Relaxed point defects in IrSeSn (Pbca)

Each is one defect in a periodic cell, named by the atoms that it adds and removes. Nearby atoms may have rearranged, and its site needn't be the most stable one. Unless it was free, the lattice is the bulk crystal's, which may come from another functional.

Sn in place of one Ir atom (Ir31Se32Sn33, charge +4, atomic moments summing to 0.8 μB), relaxed in r2SCAN:
96
Lattice="0 12.765 0 -11.8586 6.3825 0 0 6.3825 12.7372" pbc="T T T"
Sn -2.194 4.035 0.064
Sn -3.781 7.224 0.079
Sn -2.191 10.438 0.072
Sn -3.745 13.622 0.074
Ir -10.593 6.354 0.688
Ir -7.2 9.524 0.701
Sn -10.652 12.801 0.701
Ir -7.191 15.937 0.714
Se -5.089 4.057 1.588
Se -6.769 7.247 1.6
Se -11.044 10.286 1.6
Se -5.089 10.419 1.595
Se -6.79 13.637 1.593
Se -0.852 13.611 1.587
Se -11.067 16.848 1.609
Se -1.075 7.283 1.67
Ir -1.294 3.151 2.482
Ir -4.686 6.352 2.481
Ir -1.302 9.577 2.5
Ir -4.69 12.734 2.466
Sn -9.681 7.211 3.1
Sn -8.105 10.395 3.124
Sn -8.107 16.82 3.116
Sn -2.248 5.491 3.316
Sn -3.785 8.731 3.282
Sn -2.209 11.943 3.273
Sn -3.773 15.096 3.261
Sn -9.611 13.686 3.541
Ir -7.203 6.418 3.884
Ir -10.605 9.579 3.878
Ir -7.2 12.781 3.888
Ir -10.627 16.011 3.892
Se -5.108 5.532 4.785
Se -6.769 8.713 4.774
Se -0.868 8.737 4.795
Se -11.086 11.858 4.783
Se -5.099 11.91 4.778
Se -6.754 15.113 4.767
Se -0.845 15.088 4.787
Se -11.031 18.301 4.775
Ir -1.28 6.412 5.668
Ir -4.68 9.612 5.665
Ir -1.272 12.795 5.665
Ir -4.667 15.988 5.659
Sn -9.673 8.716 6.288
Sn -8.098 11.909 6.313
Sn -8.109 18.304 6.284
Sn -3.759 7.237 6.442
Sn -2.2 10.428 6.449
Sn -3.752 13.618 6.445
Sn -9.687 15.153 6.365
Sn -2.191 16.797 6.457
Ir -7.195 9.539 7.068
Ir -10.593 12.736 7.052
Ir -7.194 15.931 7.061
Ir -10.593 19.116 7.061
Se -11.032 10.426 7.936
Se -6.751 13.623 7.939
Se -11.053 16.813 7.937
Se -6.749 20.005 7.921
Se -0.84 7.237 7.954
Se -5.096 10.43 7.963
Se -0.831 13.619 7.962
Se -5.097 16.813 7.956
Ir -1.269 9.535 8.842
Ir -4.663 12.737 8.843
Ir -4.667 19.118 8.841
Ir -1.263 15.922 8.853
Sn -8.102 10.433 9.45
Sn -9.665 13.592 9.445
Sn -8.11 16.801 9.437
Sn -9.659 20.017 9.436
Sn -3.748 8.727 9.617
Sn -2.179 11.908 9.603
Sn -3.752 15.107 9.623
Sn -2.169 18.303 9.618
Ir -7.187 12.8 10.241
Ir -10.588 15.953 10.214
Ir -7.186 19.198 10.215
Ir -10.601 22.374 10.233
Se -11.061 18.25 10.973
Se -0.838 8.715 11.138
Se -11.046 11.935 11.11
Se -5.088 11.908 11.134
Se -6.751 15.104 11.115
Se -0.848 15.098 11.147
Se -5.041 18.292 11.12
Se -6.736 21.5 11.11
Ir -4.673 9.608 12.03
Ir -1.276 12.794 12.034
Ir -4.664 15.983 12.033
Ir -1.266 19.183 12.028
Sn -7.805 18.237 12.529
Sn -9.648 15.074 12.589
Sn -9.583 21.875 12.573
Sn -8.072 11.984 12.651

Sn in place of one Ir atom (Ir31Se32Sn33, charge -2, atomic moments summing to 0.9 μB), relaxed in r2SCAN:
96
Lattice="0 12.765 0 -11.8586 6.3825 0 0 6.3825 12.7372" pbc="T T T"
Sn -2.228 4.064 0.04
Sn -3.798 7.232 0.078
Sn -2.182 10.406 0.065
Sn -3.752 13.624 0.083
Ir -10.595 6.376 0.71
Ir -7.133 9.505 0.706
Ir -7.192 15.959 0.694
Sn -10.197 12.827 0.867
Se -0.85 7.197 1.526
Se -5.093 4.047 1.586
Se -6.763 7.211 1.599
Se -11.073 10.299 1.615
Se -5.054 10.405 1.609
Se -6.711 13.616 1.577
Se -0.874 13.617 1.584
Se -11.028 16.846 1.614
Ir -1.403 3.136 2.412
Ir -4.673 6.346 2.491
Ir -1.274 9.548 2.477
Ir -4.631 12.724 2.5
Sn -9.66 7.229 3.118
Sn -8.067 10.414 3.112
Sn -8.099 16.803 3.108
Sn -2.168 5.545 3.207
Sn -3.73 8.704 3.267
Sn -2.17 11.911 3.26
Sn -3.769 15.1 3.27
Sn -9.59 13.662 3.415
Ir -7.196 6.396 3.899
Ir -10.467 9.592 3.94
Ir -7.155 12.786 3.919
Ir -10.583 16.014 3.931
Se -5.081 5.525 4.786
Se -6.74 8.708 4.777
Se -0.835 8.724 4.773
Se -11.008 11.879 4.791
Se -5.063 11.897 4.793
Se -6.738 15.111 4.773
Se -0.811 15.116 4.755
Se -11.027 18.315 4.777
Ir -1.265 6.407 5.633
Ir -4.642 9.589 5.672
Ir -1.274 12.796 5.656
Ir -4.655 15.988 5.676
Sn -9.659 8.713 6.312
Sn -8.102 11.91 6.305
Sn -9.686 15.128 6.347
Sn -8.12 18.306 6.292
Sn -3.729 7.22 6.44
Sn -2.174 10.422 6.433
Sn -3.741 13.613 6.447
Sn -2.162 16.786 6.4
Ir -7.188 9.538 7.077
Ir -10.59 12.731 7.094
Ir -7.206 15.939 7.071
Ir -10.591 19.121 7.088
Se -11.034 10.42 7.941
Se -6.781 13.627 7.944
Se -0.848 13.622 7.95
Se -6.76 20 7.934
Se -0.837 7.222 7.958
Se -5.096 10.425 7.965
Se -11.039 16.82 7.966
Se -5.092 16.813 7.965
Ir -1.278 9.536 8.823
Ir -4.693 12.731 8.83
Ir -1.282 15.938 8.821
Ir -4.648 19.125 8.829
Sn -8.138 10.418 9.455
Sn -9.695 13.622 9.481
Sn -8.133 16.813 9.461
Sn -9.735 19.962 9.536
Sn -3.745 8.729 9.623
Sn -2.212 11.903 9.582
Sn -3.755 15.097 9.629
Sn -2.188 18.297 9.613
Ir -7.232 12.79 10.236
Ir -7.204 19.195 10.207
Ir -10.62 22.387 10.246
Ir -10.593 15.983 10.25
Se -0.842 8.73 11.14
Se -11.049 11.932 11.133
Se -5.136 11.91 11.132
Se -6.766 15.099 11.124
Se -0.902 15.086 11.119
Se -5.096 18.304 11.138
Se -6.776 21.497 11.111
Se -11.122 18.312 11.168
Ir -1.506 12.81 11.901
Ir -4.683 9.599 12.012
Ir -4.67 15.981 12.028
Ir -1.281 19.173 12.022
Sn -7.825 18.221 12.589
Sn -9.625 21.717 12.589
Sn -8.115 11.953 12.653
Sn -9.67 15.141 12.669

Sn in place of one Se atom (Ir32Se31Sn33, charge +2), loosely relaxed in r2SCAN:
96
Lattice="0 12.765 0 -11.8586 6.3825 0 0 6.3825 12.7372" pbc="T T T"
Sn -2.201 4.056 0.064
Sn -3.752 7.236 0.068
Sn -2.184 10.427 0.067
Sn -3.756 13.618 0.069
Ir -10.588 6.371 0.698
Ir -7.192 9.542 0.684
Ir -10.591 12.754 0.68
Ir -7.203 15.92 0.702
Se -11.062 10.445 1.53
Se -5.1 4.049 1.589
Se -6.747 7.238 1.574
Se -0.846 7.248 1.578
Se -5.095 10.426 1.587
Se -6.747 13.608 1.56
Se -0.847 13.628 1.585
Se -11.035 16.818 1.571
Ir -1.279 3.182 2.466
Ir -4.659 6.355 2.476
Ir -1.261 9.553 2.475
Ir -4.665 12.734 2.474
Sn -9.572 13.729 2.957
Sn -9.605 7.096 3.107
Sn -8.119 10.393 3.067
Sn -8.082 16.791 3.114
Sn -3.745 8.728 3.249
Sn -3.759 15.115 3.249
Sn -2.172 5.559 3.259
Sn -2.186 11.921 3.254
Ir -10.617 9.487 3.742
Ir -7.176 6.407 3.889
Ir -7.212 12.776 3.868
Ir -10.585 15.994 3.881
Se -5.08 5.518 4.775
Se -6.763 8.722 4.753
Se -0.852 8.728 4.763
Sn -11.051 11.757 4.842
Se -5.103 11.911 4.766
Se -6.765 15.083 4.773
Se -0.856 15.088 4.755
Se -11.03 18.271 4.788
Ir -1.37 6.477 5.658
Ir -4.673 9.613 5.655
Ir -1.277 12.789 5.657
Ir -4.668 15.978 5.661
Sn -9.676 8.7 6.26
Sn -8.123 11.923 6.288
Sn -9.683 15.115 6.313
Sn -8.103 18.301 6.296
Sn -3.757 13.61 6.444
Sn -3.828 7.245 6.484
Sn -2.194 10.424 6.45
Sn -2.215 16.833 6.459
Ir -7.206 9.546 7.05
Ir -7.2 15.925 7.065
Ir -10.6 19.12 7.062
Ir -10.545 12.77 7.167
Se -11.023 10.432 7.946
Se -6.763 13.615 7.944
Se -6.775 20.006 7.95
Se -0.838 7.252 7.97
Se -5.109 10.432 7.955
Se -0.84 13.632 7.951
Se -11.041 16.826 7.957
Se -5.103 16.804 7.962
Ir -4.669 12.743 8.847
Ir -1.267 15.941 8.84
Ir -1.28 9.57 8.858
Ir -4.673 19.116 8.852
Sn -8.111 10.42 9.458
Sn -8.115 16.81 9.46
Sn -9.681 20.004 9.464
Sn -3.757 8.735 9.629
Sn -2.19 11.933 9.621
Sn -9.656 13.643 9.571
Sn -3.748 15.115 9.625
Sn -2.173 18.323 9.618
Ir -7.196 12.792 10.247
Ir -10.608 16.003 10.25
Ir -7.202 19.179 10.243
Ir -10.598 22.372 10.246
Se -11.04 11.908 11.144
Se -5.095 11.914 11.144
Se -6.755 15.108 11.119
Se -0.848 15.109 11.135
Se -11.035 18.307 11.126
Se -5.1 18.295 11.144
Se -6.769 21.488 11.128
Se -0.852 8.738 11.151
Ir -4.677 9.608 12.03
Ir -1.275 12.806 12.02
Ir -4.665 15.989 12.025
Ir -1.267 19.187 12.038
Sn -9.667 15.114 12.642
Sn -8.109 18.297 12.634
Sn -9.683 21.511 12.633
Sn -8.099 11.919 12.651

Ir in place of one Sn atom (Ir33Se32Sn31, charge +1), relaxed in r2SCAN:
96
Lattice="0 12.765 0 -11.8586 6.3825 0 0 6.3825 12.7372" pbc="T T T"
Sn -2.168 4.033 0.089
Sn -3.742 7.224 0.073
Sn -2.172 10.419 0.072
Sn -3.737 13.607 0.074
Ir -10.58 6.354 0.701
Ir -7.194 9.542 0.699
Ir -10.584 12.737 0.701
Ir -7.196 15.926 0.699
Se -5.091 4.039 1.594
Se -6.754 7.228 1.579
Se -0.829 7.235 1.599
Se -11.004 10.42 1.632
Se -5.091 10.426 1.592
Se -6.756 13.617 1.58
Se -0.818 13.617 1.604
Se -11.025 16.812 1.589
Ir -1.24 3.159 2.514
Ir -4.658 6.346 2.478
Ir -1.268 9.545 2.481
Ir -4.657 12.731 2.477
Sn -9.674 7.228 3.141
Sn -8.083 10.417 3.102
Sn -9.67 13.62 3.098
Sn -8.111 16.795 3.101
Sn -2.178 5.534 3.265
Sn -3.754 8.722 3.259
Sn -2.182 11.913 3.257
Sn -3.75 15.105 3.264
Ir -7.197 6.403 3.878
Ir -7.194 12.792 3.879
Ir -10.595 15.979 3.89
Ir -10.556 9.6 3.982
Se -5.097 5.521 4.775
Se -6.785 8.709 4.752
Se -0.847 8.72 4.783
Se -11.044 11.938 4.753
Se -5.105 11.904 4.78
Se -6.769 15.101 4.767
Se -0.851 15.085 4.806
Se -11.038 18.286 4.774
Ir -1.274 6.409 5.671
Ir -4.697 9.584 5.673
Ir -1.287 12.776 5.67
Ir -4.67 15.98 5.661
Sn -8.132 11.918 6.264
Sn -9.687 15.125 6.297
Sn -8.112 18.319 6.276
Sn -3.757 7.223 6.441
Ir -9.77 8.853 6.375
Sn -3.768 13.604 6.439
Sn -2.205 10.409 6.45
Sn -2.187 16.8 6.455
Ir -10.587 12.728 7.047
Ir -10.582 19.215 7.039
Ir -7.301 9.521 7.065
Ir -7.21 15.925 7.07
Se -10.942 10.293 7.851
Se -6.772 13.614 7.948
Se -0.821 7.231 7.968
Se -5.154 10.403 7.955
Se -0.863 13.61 7.965
Se -5.1 16.804 7.959
Se -11.028 16.858 7.952
Se -6.758 19.978 7.953
Ir -1.269 9.558 8.85
Ir -4.671 12.728 8.841
Ir -1.264 15.899 8.824
Ir -4.654 19.113 8.847
Sn -8.102 10.434 9.495
Sn -9.678 13.616 9.463
Sn -8.102 16.799 9.477
Sn -9.644 20.006 9.469
Sn -3.745 8.717 9.631
Sn -2.193 11.916 9.644
Sn -3.753 15.106 9.627
Sn -2.159 18.285 9.619
Ir -10.591 16 10.244
Ir -10.579 22.36 10.221
Ir -7.191 12.797 10.253
Ir -7.184 19.167 10.254
Se -0.823 8.723 11.15
Se -11.024 11.91 11.121
Se -5.092 11.908 11.146
Se -6.761 15.101 11.138
Se -0.82 15.103 11.14
Se -11.019 18.3 11.139
Se -5.082 18.289 11.149
Se -6.753 21.484 11.137
Ir -4.652 9.596 12.035
Ir -1.258 12.791 12.039
Ir -4.658 15.979 12.032
Ir -1.257 19.178 12.035
Sn -8.103 11.921 12.66
Sn -9.675 15.107 12.662
Sn -8.102 18.301 12.656
Sn -9.682 21.5 12.655

Ir in place of one Sn atom (Ir33Se32Sn31, charge +3), relaxed in r2SCAN:
96
Lattice="0 12.765 0 -11.8586 6.3825 0 0 6.3825 12.7372" pbc="T T T"
Sn -2.163 4.035 0.095
Sn -3.749 7.229 0.079
Sn -2.172 10.415 0.079
Sn -3.737 13.616 0.082
Ir -10.591 6.355 0.696
Ir -7.187 9.541 0.693
Ir -10.59 12.734 0.7
Ir -7.19 15.927 0.691
Se -5.087 4.041 1.594
Se -6.747 7.231 1.573
Se -0.834 7.232 1.604
Se -11.002 10.423 1.637
Se -5.086 10.43 1.589
Se -6.755 13.614 1.577
Se -0.818 13.621 1.605
Se -11.031 16.815 1.591
Ir -1.232 3.157 2.519
Ir -4.66 6.344 2.48
Ir -1.265 9.539 2.489
Ir -4.656 12.735 2.48
Sn -9.676 7.225 3.139
Sn -8.072 10.416 3.082
Sn -9.669 13.624 3.096
Sn -8.108 16.79 3.091
Sn -2.18 5.533 3.268
Sn -3.753 8.719 3.259
Sn -2.185 11.909 3.256
Sn -3.746 15.108 3.266
Ir -7.201 6.4 3.865
Ir -7.194 12.794 3.874
Ir -10.594 15.981 3.894
Ir -10.546 9.599 4.006
Se -6.783 8.706 4.742
Se -5.103 5.514 4.771
Se -0.842 8.716 4.789
Se -11.054 11.931 4.751
Se -5.108 11.898 4.776
Se -6.762 15.098 4.763
Se -0.853 15.079 4.804
Se -11.046 18.286 4.766
Ir -1.269 6.408 5.682
Ir -4.704 9.587 5.67
Ir -1.278 12.777 5.673
Ir -4.669 15.98 5.664
Sn -8.13 11.923 6.25
Sn -9.672 15.136 6.296
Sn -8.097 18.305 6.256
Sn -3.765 7.225 6.433
Ir -9.788 8.861 6.366
Sn -3.768 13.605 6.434
Sn -2.203 10.409 6.456
Sn -2.187 16.804 6.453
Ir -10.585 12.732 7.032
Ir -10.559 19.267 7.032
Ir -7.318 9.506 7.055
Ir -7.206 15.922 7.066
Se -10.946 10.273 7.859
Se -5.159 10.4 7.946
Se -6.773 13.614 7.943
Se -0.828 7.227 7.972
Se -0.863 13.6 7.966
Se -5.098 16.805 7.96
Se -11.015 16.868 7.961
Se -6.769 19.984 7.956
Ir -4.676 12.723 8.837
Ir -1.249 15.906 8.834
Ir -4.661 19.117 8.848
Ir -1.261 9.555 8.85
Sn -8.1 10.439 9.492
Sn -9.685 13.628 9.462
Sn -8.097 16.799 9.477
Sn -9.657 20.012 9.489
Sn -3.747 8.714 9.628
Sn -3.769 15.097 9.639
Sn -2.176 18.281 9.62
Sn -2.193 11.905 9.659
Ir -7.191 12.8 10.247
Ir -10.59 16.001 10.245
Ir -7.183 19.169 10.245
Ir -10.577 22.36 10.229
Se -11.026 11.91 11.12
Se -5.094 11.911 11.147
Se -6.758 15.103 11.132
Se -0.825 15.097 11.145
Se -11.022 18.294 11.147
Se -5.085 18.296 11.15
Se -6.742 21.485 11.136
Se -0.82 8.72 11.153
Ir -4.65 9.598 12.036
Ir -1.261 12.792 12.041
Ir -4.659 15.988 12.032
Ir -1.263 19.169 12.042
Sn -8.1 11.922 12.654
Sn -9.676 15.102 12.667
Sn -8.1 18.297 12.652
Sn -9.676 21.489 12.681

Ir in place of one Sn atom (Ir33Se32Sn31, charge -1, atomic moments summing to 1.8 μB), loosely relaxed in r2SCAN:
96
Lattice="0 12.765 0 -11.8586 6.3825 0 0 6.3825 12.7372" pbc="T T T"
Sn -2.178 4.034 0.078
Sn -3.746 7.225 0.076
Sn -2.172 10.417 0.07
Sn -3.746 13.611 0.078
Ir -10.592 6.362 0.701
Ir -7.191 9.542 0.698
Ir -10.586 12.739 0.701
Ir -7.201 15.928 0.702
Se -5.095 4.035 1.596
Se -6.765 7.231 1.591
Se -0.832 7.233 1.597
Se -11.025 10.414 1.614
Se -5.089 10.423 1.591
Se -6.761 13.617 1.589
Se -0.839 13.624 1.599
Se -11.024 16.819 1.59
Ir -1.309 3.162 2.462
Ir -4.658 6.35 2.475
Ir -1.267 9.548 2.48
Ir -4.662 12.732 2.48
Sn -9.67 7.24 3.139
Sn -8.074 10.411 3.109
Sn -9.67 13.616 3.099
Sn -8.107 16.794 3.107
Sn -2.189 5.527 3.257
Sn -3.759 8.723 3.262
Sn -2.181 11.92 3.261
Sn -3.738 15.101 3.268
Ir -7.205 6.395 3.887
Ir -10.514 9.627 3.912
Ir -7.194 12.787 3.889
Ir -10.586 15.983 3.889
Se -11.031 11.932 4.744
Se -5.1 5.519 4.775
Se -6.831 8.708 4.804
Se -0.837 8.717 4.778
Se -5.099 11.893 4.78
Se -6.762 15.099 4.774
Se -0.772 15.105 4.82
Se -11.027 18.297 4.775
Ir -1.269 6.401 5.661
Ir -4.646 9.587 5.651
Ir -1.28 12.779 5.667
Ir -4.662 15.977 5.668
Ir -9.747 8.853 6.329
Sn -8.131 11.896 6.282
Sn -9.682 15.117 6.297
Sn -8.121 18.323 6.288
Sn -3.752 7.22 6.437
Sn -2.194 10.411 6.442
Sn -3.755 13.599 6.44
Sn -2.163 16.783 6.442
Ir -10.585 12.723 7.045
Ir -7.272 9.53 7.125
Ir -7.208 15.93 7.076
Ir -10.589 19.182 7.06
Se -10.945 10.261 7.837
Se -11.026 16.852 7.946
Se -0.821 7.222 7.961
Se -5.131 10.401 7.956
Se -6.771 13.61 7.953
Se -0.854 13.612 7.97
Se -5.096 16.806 7.962
Se -6.764 19.989 7.964
Ir -1.266 9.552 8.843
Ir -4.669 12.732 8.848
Ir -1.27 15.904 8.836
Ir -4.657 19.117 8.849
Sn -8.118 10.437 9.499
Sn -9.684 13.608 9.461
Sn -8.105 16.8 9.479
Sn -9.654 20.02 9.452
Sn -3.749 8.726 9.625
Sn -2.19 11.915 9.635
Sn -3.748 15.105 9.623
Sn -2.166 18.285 9.613
Ir -10.587 15.996 10.243
Ir -10.58 22.367 10.243
Ir -7.204 12.799 10.263
Ir -7.194 19.168 10.26
Se -0.828 8.723 11.144
Se -11.032 11.911 11.123
Se -5.1 11.91 11.149
Se -6.759 15.105 11.138
Se -0.823 15.106 11.148
Se -11.021 18.301 11.138
Se -6.763 21.484 11.142
Se -5.088 18.293 11.152
Ir -4.659 9.598 12.03
Ir -1.267 12.789 12.033
Ir -4.65 15.981 12.025
Ir -1.271 19.177 12.028
Sn -8.115 11.924 12.667
Sn -9.682 15.12 12.669
Sn -8.11 18.3 12.664
Sn -9.686 21.5 12.655

Ir in place of one Sn atom (Ir33Se32Sn31, charge -3), loosely relaxed in r2SCAN:
96
Lattice="0 12.765 0 -11.8586 6.3825 0 0 6.3825 12.7372" pbc="T T T"
Sn -2.215 4.037 0.046
Sn -3.755 7.218 0.056
Sn -2.177 10.417 0.066
Sn -3.758 13.626 0.059
Ir -10.586 6.395 0.723
Ir -7.176 9.539 0.7
Ir -10.582 12.729 0.716
Ir -7.221 15.927 0.703
Se -5.125 4.032 1.585
Se -6.766 7.237 1.6
Se -0.823 7.222 1.59
Se -5.07 10.415 1.575
Se -6.759 13.605 1.596
Se -0.879 13.65 1.582
Se -10.999 16.841 1.589
Se -11.043 10.379 1.725
Ir -1.452 3.153 2.374
Ir -4.661 6.352 2.451
Ir -1.226 9.54 2.452
Ir -4.658 12.73 2.463
Sn -9.625 13.597 3.097
Sn -8.084 16.808 3.121
Sn -2.2 5.512 3.238
Sn -9.624 7.264 3.169
Sn -3.701 8.703 3.215
Sn -7.966 10.366 3.181
Sn -2.16 11.916 3.258
Sn -3.768 15.092 3.251
Ir -7.172 6.398 3.901
Ir -7.148 12.767 3.913
Ir -10.547 15.972 3.873
Ir -10.321 9.654 4.056
Se -5.071 5.52 4.769
Se -0.785 8.71 4.756
Se -10.973 11.934 4.756
Se -5.015 11.863 4.764
Se -6.743 15.09 4.779
Se -0.733 15.147 4.76
Se -11.002 18.303 4.769
Se -6.681 8.728 4.888
Ir -4.415 9.597 5.538
Ir -1.243 6.383 5.636
Ir -1.235 12.793 5.662
Ir -4.658 15.972 5.669
Sn -8.147 11.881 6.295
Sn -9.673 15.125 6.297
Sn -8.121 18.333 6.289
Sn -3.705 7.232 6.408
Ir -9.859 8.855 6.416
Sn -2.122 10.432 6.422
Sn -3.732 13.588 6.426
Sn -2.138 16.755 6.389
Ir -10.589 12.751 7.056
Ir -7.209 15.933 7.082
Ir -10.606 19.175 7.08
Ir -7.55 9.488 7.236
Se -5.235 10.349 7.844
Se -0.841 7.225 7.948
Se -10.979 10.297 7.88
Se -5.093 16.824 7.948
Se -6.782 13.603 7.954
Se -0.87 13.611 7.963
Se -11.027 16.842 7.955
Se -6.829 20.003 7.987
Ir -1.268 9.554 8.844
Ir -4.683 12.722 8.823
Ir -1.295 15.902 8.823
Ir -4.671 19.144 8.818
Sn -9.691 13.619 9.476
Sn -8.12 16.794 9.484
Sn -9.673 20.02 9.473
Sn -3.807 8.784 9.554
Sn -8.157 10.446 9.554
Sn -2.211 11.908 9.618
Sn -3.772 15.097 9.602
Sn -2.196 18.292 9.598
Ir -7.219 12.8 10.281
Ir -10.597 15.992 10.265
Ir -7.219 19.148 10.282
Ir -10.622 22.375 10.268
Se -0.855 8.721 11.134
Se -11.049 11.926 11.136
Se -5.111 11.904 11.126
Se -6.772 15.102 11.137
Se -0.852 15.099 11.146
Se -5.094 18.299 11.135
Se -6.801 21.469 11.15
Se -11.029 18.291 11.156
Ir -4.693 9.603 12
Ir -1.282 12.784 12.02
Ir -4.655 15.976 12.004
Ir -1.286 19.175 12.018
Sn -8.127 11.934 12.682
Sn -9.708 15.167 12.722
Sn -8.119 18.283 12.689
Sn -9.703 21.493 12.669

Ir in place of one Sn atom (Ir33Se32Sn31, charge +2, atomic moments summing to 0.9 μB), relaxed in r2SCAN:
96
Lattice="0 12.765 0 -11.8586 6.3825 0 0 6.3825 12.7372" pbc="T T T"
Sn -2.165 4.034 0.091
Sn -3.745 7.225 0.076
Sn -2.171 10.417 0.075
Sn -3.738 13.61 0.077
Ir -10.584 6.353 0.701
Ir -7.19 9.539 0.696
Ir -10.587 12.735 0.7
Ir -7.192 15.925 0.697
Se -5.088 4.041 1.593
Se -6.752 7.227 1.576
Se -0.832 7.232 1.601
Se -11.001 10.423 1.636
Se -5.088 10.428 1.59
Se -6.757 13.613 1.578
Se -0.818 13.619 1.605
Se -11.026 16.813 1.592
Ir -1.233 3.159 2.516
Ir -4.66 6.345 2.479
Ir -1.265 9.541 2.485
Ir -4.657 12.732 2.478
Sn -9.675 7.225 3.14
Sn -8.074 10.415 3.092
Sn -9.67 13.621 3.096
Sn -8.109 16.791 3.097
Sn -2.179 5.534 3.266
Sn -3.753 8.72 3.257
Sn -2.184 11.91 3.254
Sn -3.748 15.106 3.263
Ir -7.199 6.4 3.872
Ir -7.195 12.792 3.878
Ir -10.594 15.98 3.895
Ir -10.546 9.6 3.996
Se -6.78 8.704 4.745
Se -5.099 5.518 4.773
Se -0.845 8.717 4.786
Se -11.05 11.935 4.752
Se -5.106 11.901 4.778
Se -6.764 15.098 4.764
Se -0.85 15.085 4.804
Se -11.045 18.287 4.77
Ir -1.272 6.408 5.677
Ir -4.699 9.586 5.671
Ir -1.285 12.78 5.669
Ir -4.668 15.98 5.66
Sn -8.133 11.924 6.258
Sn -9.678 15.131 6.298
Sn -8.102 18.311 6.265
Sn -3.761 7.223 6.438
Ir -9.781 8.854 6.369
Sn -3.772 13.603 6.438
Sn -2.202 10.41 6.453
Sn -2.187 16.801 6.455
Ir -10.589 12.729 7.041
Ir -10.57 19.252 7.033
Ir -7.311 9.514 7.056
Ir -7.206 15.924 7.066
Se -10.944 10.278 7.858
Se -5.155 10.403 7.949
Se -6.776 13.615 7.947
Se -0.827 7.23 7.97
Se -0.866 13.604 7.964
Se -5.097 16.804 7.958
Se -11.019 16.865 7.958
Se -6.765 19.982 7.954
Ir -1.263 9.559 8.849
Ir -4.677 12.728 8.84
Ir -1.255 15.904 8.829
Ir -4.66 19.114 8.846
Sn -8.098 10.435 9.494
Sn -9.683 13.621 9.463
Sn -8.098 16.797 9.477
Sn -9.651 20.009 9.484
Sn -3.745 8.716 9.63
Sn -3.759 15.104 9.634
Sn -2.172 18.287 9.622
Sn -2.198 11.911 9.652
Ir -10.589 16.002 10.244
Ir -7.185 19.168 10.25
Ir -10.577 22.362 10.226
Ir -7.193 12.799 10.252
Se -11.025 11.911 11.123
Se -5.096 11.909 11.148
Se -6.759 15.101 11.135
Se -0.822 15.1 11.142
Se -11.022 18.296 11.143
Se -5.085 18.291 11.149
Se -6.747 21.484 11.137
Se -0.82 8.721 11.151
Ir -4.65 9.598 12.036
Ir -1.26 12.793 12.039
Ir -4.659 15.982 12.032
Ir -1.259 19.175 12.038
Sn -8.103 11.92 12.658
Sn -9.674 15.105 12.665
Sn -8.102 18.297 12.654
Sn -9.677 21.495 12.669

Ir in place of one Sn atom (Ir33Se32Sn31, charge -2, atomic moments summing to 0.9 μB), loosely relaxed in r2SCAN:
96
Lattice="0 12.765 0 -11.8586 6.3825 0 0 6.3825 12.7372" pbc="T T T"
Sn -2.207 4.043 0.047
Sn -3.752 7.22 0.071
Sn -2.174 10.415 0.067
Sn -3.758 13.619 0.076
Ir -10.602 6.383 0.725
Ir -7.195 9.543 0.693
Ir -10.595 12.739 0.716
Ir -7.225 15.933 0.687
Se -5.127 4.041 1.58
Se -6.776 7.232 1.589
Se -0.844 7.226 1.595
Se -5.09 10.414 1.585
Se -6.77 13.62 1.581
Se -0.886 13.643 1.582
Se -11.03 16.828 1.595
Se -11.061 10.377 1.729
Ir -1.466 3.147 2.375
Ir -4.668 6.356 2.469
Ir -1.27 9.549 2.478
Ir -4.68 12.725 2.475
Sn -8.02 10.419 3.114
Sn -9.662 13.611 3.1
Sn -8.107 16.797 3.104
Sn -2.209 5.508 3.241
Sn -9.646 7.247 3.161
Sn -3.753 8.719 3.259
Sn -2.185 11.93 3.256
Sn -3.785 15.093 3.254
Ir -7.192 6.388 3.888
Ir -7.177 12.797 3.887
Ir -10.58 15.982 3.889
Ir -10.327 9.634 4.067
Se -0.75 15.138 4.744
Se -5.086 5.517 4.772
Se -6.776 8.701 4.802
Se -0.829 8.708 4.772
Se -10.99 11.925 4.764
Se -5.087 11.893 4.779
Se -6.756 15.108 4.775
Se -11.02 18.304 4.774
Ir -1.258 6.384 5.645
Ir -4.622 9.58 5.66
Ir -1.272 12.785 5.655
Ir -4.66 15.979 5.67
Sn -8.123 11.891 6.272
Sn -9.678 15.123 6.302
Sn -8.118 18.325 6.288
Sn -3.733 7.208 6.437
Ir -9.714 8.843 6.39
Sn -2.175 10.416 6.431
Sn -3.742 13.605 6.432
Sn -2.131 16.748 6.402
Ir -7.253 9.528 7.127
Ir -10.574 12.736 7.057
Ir -7.207 15.935 7.078
Ir -10.588 19.175 7.071
Se -10.943 10.268 7.836
Se -0.82 7.216 7.954
Se -5.115 10.404 7.954
Se -6.768 13.613 7.951
Se -0.853 13.613 7.957
Se -11.024 16.849 7.951
Se -5.088 16.805 7.96
Se -6.756 19.984 7.966
Ir -1.265 9.547 8.836
Ir -4.665 12.734 8.842
Ir -1.27 15.899 8.83
Ir -4.652 19.113 8.849
Sn -8.115 10.439 9.495
Sn -9.686 13.619 9.475
Sn -8.11 16.797 9.481
Sn -9.663 20.009 9.462
Sn -3.748 8.725 9.623
Sn -2.187 11.915 9.623
Sn -3.746 15.105 9.62
Sn -2.167 18.278 9.603
Ir -10.581 22.369 10.234
Ir -7.212 12.803 10.262
Ir -10.59 15.999 10.258
Ir -7.204 19.164 10.261
Se -0.84 8.72 11.136
Se -11.034 11.918 11.133
Se -5.11 11.912 11.142
Se -6.768 15.105 11.138
Se -0.822 15.108 11.146
Se -6.782 21.48 11.133
Se -11.027 18.296 11.157
Se -5.095 18.289 11.151
Ir -4.684 9.603 12.01
Ir -1.275 12.79 12.021
Ir -4.65 15.976 12.018
Ir -1.28 19.17 12.016
Sn -8.134 11.936 12.664
Sn -9.718 15.158 12.722
Sn -8.127 18.295 12.67
Sn -9.705 21.496 12.658
